Relaxed point defects in K2SnO3 (Pnma)

Each is one defect in a periodic cell, named by the atoms that it adds and removes. Nearby atoms may have rearranged, and its site needn't be the most stable one. Unless it was free, the lattice is the bulk crystal's, which may come from another functional.

Sn in place of one O atom (K32O47Sn17, charge -2), loosely relaxed in r2SCAN:
96
Lattice="0 10.3409 -7.0352 0 -10.3409 -7.0352 -11.5118 0 -7.0352" pbc="T T T"
K -9.905 -0.762 -18.375
K -6.761 0.962 -16.738
Sn -7.3 -2.637 -16.439
Sn -9.557 2.527 -16.276
O -11.488 -1.362 -16.106
O -11.502 6.514 -16.092
O -5.762 -1.303 -16.023
O -8.749 -4.039 -15.8
O -8.592 -1.423 -15.437
O -11.392 2.543 -15.317
Sn -10.192 -2.719 -15.206
K -10.375 -6.133 -14.965
K -4.232 0.938 -14.765
O -6.376 2.59 -14.597
K -10.255 0.306 -14.311
K -10.259 4.822 -14.342
K -7.158 -4.259 -13.337
O -10.663 -2.574 -13.328
O -4.801 -2.537 -13.288
K -1.404 -0.927 -13.278
O -10.661 7.755 -13.327
K -7.014 -0.858 -13.237
K -7.013 6.033 -13.242
Sn -7.167 -7.75 -13.148
Sn -1.479 2.59 -13.058
O -8.687 -9.086 -12.853
O -8.69 -6.408 -12.869
Sn -7.096 2.588 -12.812
O -0.05 1.241 -12.495
O -8.601 1.245 -12.388
O -2.912 1.243 -12.402
O -8.601 3.932 -12.387
O -2.919 3.934 -12.412
O -5.843 -6.408 -12.268
Sn -10.044 -7.738 -11.886
O -5.758 1.25 -11.907
O -5.76 3.925 -11.901
Sn -10.086 2.589 -11.72
Sn -4.234 2.589 -11.531
K -9.914 -4.394 -11.342
K -4.338 -4.252 -11.344
O -7.684 -2.603 -11.295
O -2.033 -2.609 -11.301
K -10.011 -0.933 -11.288
K -4.216 -0.88 -11.257
K -10.014 6.121 -11.303
K -4.218 6.056 -11.257
O -7.685 7.777 -11.3
K -1.649 -6.088 -9.961
O -4.299 -7.798 -9.813
K -1.341 0.906 -9.805
O -9.698 2.569 -9.82
K -1.336 4.232 -9.78
K -6.813 -6.112 -9.691
K -7.409 0.933 -9.741
O -3.589 2.585 -9.705
K -7.414 4.238 -9.746
Sn -1.554 -2.625 -9.433
Sn -7.301 -2.538 -9.397
Sn -1.551 7.791 -9.43
O -5.771 -3.873 -8.963
O -0.117 -4.015 -8.944
O -5.808 -1.209 -8.893
O -5.82 6.376 -8.878
O -8.735 -1.142 -8.737
O -2.941 -3.927 -8.617
O -2.888 -1.247 -8.607
O -2.902 6.414 -8.625
O -2.93 9.093 -8.603
O -8.609 -3.778 -8.439
Sn -10.192 -2.467 -8.172
Sn -4.412 -2.569 -8.141
Sn -4.414 7.74 -8.144
O -1.466 -7.757 -7.961
K -10.371 0.947 -7.915
O -6.548 2.595 -7.949
K -4.228 -6.133 -7.763
K -4.411 0.919 -7.813
K -4.407 4.255 -7.812
K -7.154 -0.902 -6.298
K -1.417 -4.232 -6.238
O -4.794 -2.62 -6.248
K -1.505 -0.879 -6.202
Sn -1.418 2.607 -6.223
K -1.507 6.068 -6.198
O -0.056 -6.39 -5.467
O -5.826 1.241 -5.263
O -2.948 1.216 -5.337
O -2.962 3.987 -5.293
O -0.034 1.241 -5.149
O -0.022 3.957 -5.13
Sn -4.324 2.589 -4.72
O -2.03 -2.539 -4.265
K -4.322 -0.897 -4.313
K -1.658 0.92 -2.93
O -0.1 -1.165 -1.929

Sn in place of one O atom (K32O47Sn17, charge +3, atomic moments summing to 0.7 μB), loosely relaxed in r2SCAN:
96
Lattice="0 10.3409 -7.0352 0 -10.3409 -7.0352 -11.5118 0 -7.0352" pbc="T T T"
O -11.235 1.399 -19.522
K -9.628 -0.862 -18.258
K -7.033 0.901 -16.671
Sn -7.248 -2.626 -16.455
O -11.467 -1.319 -16.162
O -5.744 -1.283 -15.987
O -8.61 -1.243 -15.688
O -8.646 -3.929 -15.612
Sn -10.105 -2.586 -15.17
K -4.332 0.961 -14.9
K -10.218 -6.074 -14.805
K -10.197 0.71 -14.751
O -6.719 2.791 -14.828
K -10.044 4.397 -14.833
K -1.092 0.033 -14.393
K -7.103 -4.236 -13.28
O -4.777 -2.643 -13.312
O -10.519 -2.365 -13.298
K -7.072 -0.95 -13.302
K -7.001 6.07 -13.264
O -10.708 8.119 -13.331
Sn -7.055 2.628 -12.929
Sn -7.118 -7.714 -12.79
Sn -1.321 2.695 -12.838
O -2.721 1.213 -12.457
O -8.536 1.306 -12.452
O -11.475 3.94 -12.522
O -8.574 3.987 -12.497
O -8.66 -6.384 -12.353
O -11.427 1.286 -12.361
O -5.629 1.186 -12.331
O -5.718 -6.364 -12.185
O -2.877 3.892 -12.208
O -8.448 -9.004 -11.909
K -0.937 -0.938 -11.826
Sn -9.984 2.656 -11.803
O -5.729 3.787 -11.833
Sn -4.189 2.441 -11.627
Sn -9.996 -7.682 -11.477
K -4.274 -1.01 -11.38
K -10.057 6.159 -11.404
K -4.281 6.156 -11.372
K -4.336 -4.275 -11.3
K -9.971 -4.089 -11.319
O -7.614 -2.594 -11.257
K -9.838 -0.795 -11.324
O -7.702 7.653 -11.298
O -2.055 -3.042 -11.018
K -1.484 -5.935 -9.864
K -7.179 0.919 -9.89
O -9.886 2.696 -9.879
O -3.755 -7.561 -9.818
K -7.08 -5.881 -9.775
O -3.757 2.082 -9.702
K -7.461 4.276 -9.721
K -1.578 4.367 -9.717
Sn -1.952 0.955 -9.452
Sn -1.515 7.714 -9.462
Sn -7.258 -2.518 -9.362
Sn -1.513 -2.639 -9.211
O -11.465 -1.268 -9.246
O -5.741 -1.156 -8.997
O -5.783 6.376 -8.935
O -5.738 -3.821 -8.812
O -0.028 6.438 -8.806
O -0.031 -3.961 -8.725
O -2.921 6.383 -8.669
O -2.869 9.07 -8.666
O -8.617 -1.161 -8.589
O -2.821 -1.008 -8.626
O -8.656 -3.828 -8.539
O -2.88 -3.711 -8.169
Sn -4.378 7.721 -8.162
Sn -10.169 -2.466 -8.15
Sn -4.425 -2.415 -8.049
O -1.222 2.207 -7.967
K -4.52 4.234 -7.893
K -9.642 1.137 -7.774
O -1.159 -7.533 -7.727
K -4.225 -6.032 -7.743
O -7.05 2.421 -7.683
K -4.691 0.818 -7.514
K -1.487 6.194 -6.286
K -1.227 -4.305 -6.152
O -4.902 -2.257 -6.194
K -1.355 -0.967 -6.105
K -7.149 -0.87 -6.135
Sn -1.383 2.556 -6.027
O -2.883 3.9 -5.68
O -2.792 1.254 -5.341
O -5.67 1.306 -5.055
O -0.019 -6.352 -4.843
Sn -4.188 2.651 -4.655
O -1.97 -2.711 -4.292
K -4.141 -0.838 -4.171
K -1.324 1.152 -2.968

Sn in place of one O atom (K32O47Sn17, charge -1, atomic moments summing to 0.5 μB), loosely relaxed in r2SCAN:
96
Lattice="0 10.3409 -7.0352 0 -10.3409 -7.0352 -11.5118 0 -7.0352" pbc="T T T"
K -9.921 -0.816 -18.427
K -6.744 0.954 -16.738
Sn -7.296 -2.61 -16.45
Sn -9.491 2.56 -16.272
O -11.494 -1.321 -16.124
O -11.505 6.482 -16.108
O -5.76 -1.294 -16.009
O -8.733 -3.988 -15.761
O -8.612 -1.344 -15.522
O -11.323 2.569 -15.523
Sn -10.186 -2.66 -15.219
K -10.358 -6.1 -14.968
K -4.252 0.933 -14.753
O -6.423 2.597 -14.613
K -10.284 0.343 -14.294
K -10.279 4.81 -14.309
K -7.132 -4.256 -13.339
O -10.648 -2.516 -13.34
O -4.806 -2.544 -13.285
K -1.402 -0.937 -13.288
O -10.643 7.693 -13.341
K -7.035 -0.862 -13.243
K -7.032 6.033 -13.247
Sn -7.152 -7.753 -13.147
Sn -1.477 2.588 -13.037
O -8.677 -9.093 -12.84
O -8.677 -6.409 -12.84
Sn -7.103 2.588 -12.811
O -0.036 1.237 -12.473
O -8.612 1.249 -12.381
O -2.901 1.241 -12.392
O -8.612 3.927 -12.381
O -2.908 3.932 -12.399
O -5.826 -6.413 -12.271
Sn -10.037 -7.749 -11.937
O -5.75 1.247 -11.938
O -5.755 3.924 -11.923
Sn -10.085 2.589 -11.683
Sn -4.238 2.586 -11.529
K -9.929 -4.345 -11.391
K -4.321 -4.248 -11.338
O -7.696 -2.609 -11.308
O -2.024 -2.596 -11.307
K -10.011 -0.92 -11.275
K -4.228 -0.888 -11.265
K -10.011 6.102 -11.28
K -4.231 6.06 -11.263
O -7.694 7.783 -11.308
K -1.648 -6.072 -9.918
O -4.324 -7.781 -9.79
K -1.421 0.897 -9.814
O -9.669 2.581 -9.791
K -1.417 4.258 -9.8
K -6.778 -6.112 -9.702
K -7.393 0.914 -9.744
O -3.622 2.583 -9.696
K -7.399 4.261 -9.744
Sn -7.296 -2.561 -9.416
Sn -1.553 -2.605 -9.437
Sn -1.554 7.772 -9.435
O -5.768 -3.88 -8.962
O -0.102 -3.973 -8.935
O -5.812 -1.226 -8.903
O -5.82 6.394 -8.89
O -8.724 -1.188 -8.713
O -2.935 -3.919 -8.626
O -2.892 -1.245 -8.604
O -2.901 6.411 -8.613
O -2.926 9.085 -8.608
O -8.62 -3.837 -8.509
Sn -10.185 -2.517 -8.186
Sn -4.41 -2.572 -8.14
Sn -4.411 7.74 -8.139
O -6.554 2.591 -7.95
O -1.44 -7.755 -7.933
K -10.358 0.924 -7.931
K -4.409 0.909 -7.807
K -4.408 4.26 -7.807
K -4.246 -6.114 -7.739
K -1.413 -4.229 -6.253
O -4.802 -2.622 -6.25
K -7.132 -0.911 -6.303
K -1.517 -0.891 -6.186
Sn -1.468 2.595 -6.175
K -1.515 6.067 -6.189
O -0.041 -6.397 -5.435
O -5.821 1.242 -5.253
O -2.947 1.213 -5.292
O -2.95 3.965 -5.27
O -0.045 1.247 -5.107
O -0.039 3.939 -5.102
Sn -4.326 2.583 -4.69
O -2.026 -2.567 -4.269
K -4.318 -0.916 -4.305
K -1.66 0.903 -2.884
O -0.093 -1.203 -1.916

Sn in place of one K atom (K31O48Sn17, charge +3), loosely relaxed in r2SCAN:
96
Lattice="0 10.3409 -7.0352 0 -10.3409 -7.0352 -11.5118 0 -7.0352" pbc="T T T"
O -11.469 1.415 -18.837
K -10.016 -0.856 -18.195
K -7.016 0.699 -16.872
O -9.828 3.284 -16.583
Sn -7.293 -2.659 -16.376
O -5.682 -1.373 -16.027
O -8.599 -1.219 -15.615
O -8.688 -3.886 -15.467
O -9.081 5.878 -15.265
Sn -10.15 -2.504 -15.067
O -6.45 2.374 -15.053
K -10.024 0.96 -14.983
Sn -10.474 4.358 -14.982
Sn -10.187 7.562 -14.996
K -4.221 0.779 -14.883
K -10.1 -6.053 -14.771
O -8.914 3.484 -13.709
K -7.191 6.007 -13.276
K -7.093 -4.298 -13.2
O -4.792 -2.696 -13.246
O -10.554 -2.369 -13.187
K -7.06 -1.039 -13.243
K -1.255 -0.767 -13.206
Sn -7.059 2.411 -13.234
O -10.668 7.96 -13.185
O -11.259 4.325 -12.97
Sn -1.322 2.59 -12.889
Sn -7.143 -7.779 -12.781
O -2.95 3.888 -12.587
O -5.627 1.13 -12.431
O -8.576 -6.343 -12.282
O -2.771 1.255 -12.347
O -5.628 -6.458 -12.24
O -5.969 3.795 -12.208
O -8.468 1.408 -12.139
Sn -9.928 2.865 -12.022
O -8.599 -8.969 -11.908
Sn -4.297 2.541 -11.772
Sn -10.032 -7.53 -11.472
K -4.106 -0.926 -11.416
K -10.115 -4.128 -11.295
K -9.91 -0.783 -11.268
K -4.419 6.048 -11.343
K -4.189 -4.275 -11.226
O -7.849 -2.656 -11.215
O -1.89 -2.393 -11.182
K -10.147 6.228 -11.17
O -7.735 7.595 -11.218
O -9.831 3.622 -10.271
O -3.558 -8.033 -9.965
K -1.811 4.283 -9.999
K -6.926 0.995 -9.918
O -4.152 2.552 -9.837
K -1.302 -6.181 -9.691
K -7.316 -6.078 -9.668
K -1.677 0.891 -9.672
K -7.303 4.236 -9.651
Sn -7.16 -2.561 -9.435
Sn -1.55 7.561 -9.369
Sn -1.519 -2.532 -9.299
O -5.621 -1.305 -9.154
O -11.389 -1.613 -9.121
O -0.005 -1.17 -8.855
O -5.916 -3.97 -8.763
O -5.844 6.315 -8.82
O -2.979 -3.95 -8.697
O -0.069 -3.86 -8.748
O -2.994 6.263 -8.685
O -0.144 6.074 -8.595
O -2.769 8.921 -8.447
O -8.533 -1.616 -8.336
O -2.852 -1.28 -8.343
Sn -4.385 -2.619 -8.073
Sn -4.401 7.638 -8.103
K -4.334 -6.21 -8.012
O -0.605 2.969 -8.029
K -4.609 0.794 -7.812
K -4.487 4.213 -7.794
O -0.742 -8.006 -7.687
O -7.294 2.326 -7.665
K -9.824 0.846 -7.563
K -1.406 -4.225 -6.266
O -4.931 -2.538 -6.227
Sn -1.326 2.865 -6.177
K -1.288 -0.821 -6.148
K -1.569 6.374 -6.149
K -7.137 -0.977 -6.022
O -2.837 1.513 -6.033
O -2.673 4.063 -5.293
O -5.647 1.222 -5.175
O -0.007 1.634 -5.219
O -0.012 -6.296 -5.145
Sn -4.112 2.563 -4.761
K -4.115 -0.927 -4.275
O -1.948 -2.715 -4.218
K -1.344 0.778 -2.674

Sn in place of one K atom (K31O48Sn17, charge +1), loosely relaxed in r2SCAN:
96
Lattice="0 10.3409 -7.0352 0 -10.3409 -7.0352 -11.5118 0 -7.0352" pbc="T T T"
O -11.472 1.328 -19.018
K -9.976 -0.91 -18.329
K -7.124 0.858 -16.781
O -9.952 3.123 -16.706
Sn -7.27 -2.615 -16.469
O -5.734 -1.281 -16.044
O -8.629 -1.247 -15.687
O -8.661 -3.93 -15.646
Sn -10.147 -2.572 -15.193
Sn -10.514 4.291 -15.072
K -10.134 -6.144 -14.917
K -10.061 0.89 -14.84
K -4.33 0.871 -14.827
O -6.703 2.568 -14.831
K -7.098 -4.238 -13.264
O -4.801 -2.565 -13.304
O -10.556 -2.509 -13.308
K -7.062 -0.895 -13.296
K -1.357 -0.892 -13.257
K -7.159 6.033 -13.317
O -10.632 7.816 -13.297
Sn -7.101 2.588 -12.935
Sn -1.354 2.563 -12.943
Sn -7.117 -7.737 -12.832
O -8.597 1.239 -12.527
O -2.861 3.897 -12.522
O -8.615 -6.359 -12.413
O -2.829 1.225 -12.416
O -11.442 1.276 -12.406
O -11.504 -6.348 -12.267
O -8.53 3.902 -12.239
O -5.697 3.924 -12.181
O -8.576 -8.994 -12.059
O -5.727 -6.42 -12.066
O -5.727 1.245 -12.134
Sn -9.972 2.554 -11.675
Sn -4.232 2.572 -11.673
Sn -10.038 -7.602 -11.613
K -9.993 -4.175 -11.367
K -9.987 6.074 -11.354
K -4.304 6.097 -11.377
K -4.223 -4.232 -11.304
O -7.695 -2.526 -11.305
O -1.959 -2.535 -11.287
K -9.926 -0.86 -11.334
K -4.223 -0.9 -11.31
O -7.698 7.707 -11.318
K -1.74 4.351 -9.992
O -3.726 -7.868 -9.827
K -7.315 0.877 -9.769
O -9.684 2.315 -9.779
O -3.841 2.595 -9.774
K -1.545 -6.101 -9.673
K -7.309 -6.047 -9.718
K -1.554 0.959 -9.68
K -7.282 4.23 -9.747
Sn -7.263 -2.574 -9.424
Sn -1.526 -2.559 -9.407
Sn -1.524 7.635 -9.405
O -11.467 -1.449 -9.074
O -5.751 -1.247 -8.988
O -0.01 -1.219 -8.956
O -5.801 -3.921 -8.899
O -0.034 -3.905 -8.931
O -5.783 6.387 -8.927
O 0.001 6.184 -8.835
O -8.688 -3.959 -8.723
O -2.921 -3.913 -8.632
O -2.883 -1.229 -8.566
O -2.904 6.359 -8.573
O -2.844 9.035 -8.636
O -8.608 -1.297 -8.492
Sn -4.393 7.732 -8.154
Sn -10.116 -2.656 -8.112
Sn -4.398 -2.572 -8.132
K -4.431 -6.109 -7.855
O -0.905 -7.923 -7.777
K -4.514 0.883 -7.81
O -0.781 3.063 -7.808
K -4.46 4.253 -7.791
K -10.123 0.82 -7.7
O -6.873 2.54 -7.711
K -1.339 -4.272 -6.318
O -4.833 -2.522 -6.25
K -1.332 -0.952 -6.212
K -7.07 -0.901 -6.175
K -1.375 6.117 -6.166
Sn -1.319 2.695 -5.922
O -2.802 1.317 -5.606
O -2.863 3.973 -5.458
O -5.677 1.242 -5.141
O -0.017 3.901 -4.895
Sn -4.189 2.583 -4.665
O -1.919 -2.764 -4.255
K -4.127 -0.882 -4.288
K -1.399 0.862 -2.779

Sn in place of one K atom (K31O48Sn17, charge +2, atomic moments summing to 0.8 μB), loosely relaxed in r2SCAN:
96
Lattice="0 10.3409 -7.0352 0 -10.3409 -7.0352 -11.5118 0 -7.0352" pbc="T T T"
O -11.48 1.394 -18.862
K -9.987 -0.886 -18.282
K -7.078 0.766 -16.812
O -9.775 3.244 -16.595
Sn -7.276 -2.643 -16.441
O -5.709 -1.326 -16.053
O -8.688 -3.934 -15.629
O -8.611 -1.255 -15.643
Sn -10.155 -2.556 -15.164
O -6.553 2.513 -14.997
Sn -10.329 4.425 -15.023
K -10.15 -6.064 -14.86
K -10.053 0.928 -14.885
K -4.284 0.857 -14.858
O -4.842 -2.621 -13.28
O -10.57 -2.513 -13.282
K -7.079 -0.993 -13.252
O -8.953 3.741 -13.294
K -7.148 6.04 -13.297
K -7.131 -4.268 -13.248
K -1.261 -0.812 -13.24
Sn -7.1 2.503 -13.156
O -10.617 7.814 -13.222
Sn -1.349 2.595 -12.871
Sn -7.153 -7.788 -12.8
O -2.953 3.904 -12.543
O -8.641 -6.371 -12.412
O -8.519 1.247 -12.442
O -5.662 1.201 -12.362
O -11.436 1.306 -12.395
O -2.795 1.253 -12.338
O -5.719 -6.445 -12.171
O -5.946 3.855 -12.133
O -8.591 -8.976 -11.916
Sn -9.975 2.613 -11.82
Sn -4.298 2.566 -11.71
Sn -10.037 -7.556 -11.502
K -4.176 -0.913 -11.366
K -10.059 -4.164 -11.331
K -4.209 -4.241 -11.296
O -1.94 -2.468 -11.278
K -9.957 -0.878 -11.343
K -10.011 6.088 -11.268
K -4.35 6.085 -11.349
O -7.705 7.662 -11.288
O -7.792 -2.64 -11.241
O -9.447 2.691 -9.963
O -3.647 -7.87 -9.895
K -7.207 0.863 -9.916
K -1.749 4.318 -9.891
K -7.223 -6.059 -9.798
O -4.015 2.61 -9.79
K -1.642 0.918 -9.671
K -1.505 -6.096 -9.649
K -7.212 4.169 -9.61
Sn -7.278 -2.652 -9.386
Sn -1.532 -2.54 -9.396
Sn -1.535 7.66 -9.375
O -5.738 -1.32 -9.089
O -11.455 -1.423 -9.045
O -0.056 -3.883 -8.896
O -0.012 -1.2 -8.926
O -5.805 6.358 -8.873
O -5.857 -3.978 -8.805
O -0.025 6.22 -8.756
O -2.954 -3.917 -8.686
O -8.805 -4.113 -8.581
O -2.927 6.351 -8.606
O -2.887 -1.242 -8.512
O -2.827 9.025 -8.539
O -8.582 -1.387 -8.444
Sn -4.409 -2.588 -8.13
Sn -4.397 7.709 -8.123
Sn -10.152 -2.643 -8.047
K -4.383 -6.131 -7.922
K -4.59 0.838 -7.813
K -9.862 1.019 -7.838
O -0.547 3.144 -7.751
K -4.454 4.275 -7.754
O -0.812 -7.913 -7.689
O -7.085 2.306 -7.678
K -1.383 -4.24 -6.284
O -4.852 -2.521 -6.25
K -1.33 -0.92 -6.215
K -1.384 6.172 -6.153
K -7.094 -0.92 -6.126
Sn -1.306 2.751 -5.938
O -2.795 1.364 -5.738
O -2.856 4.009 -5.489
O -0.039 -6.31 -5.088
O -5.665 1.228 -5.128
O -0.029 3.954 -4.888
Sn -4.168 2.581 -4.718
K -4.108 -0.889 -4.292
O -1.916 -2.705 -4.228
K -1.407 0.865 -2.709
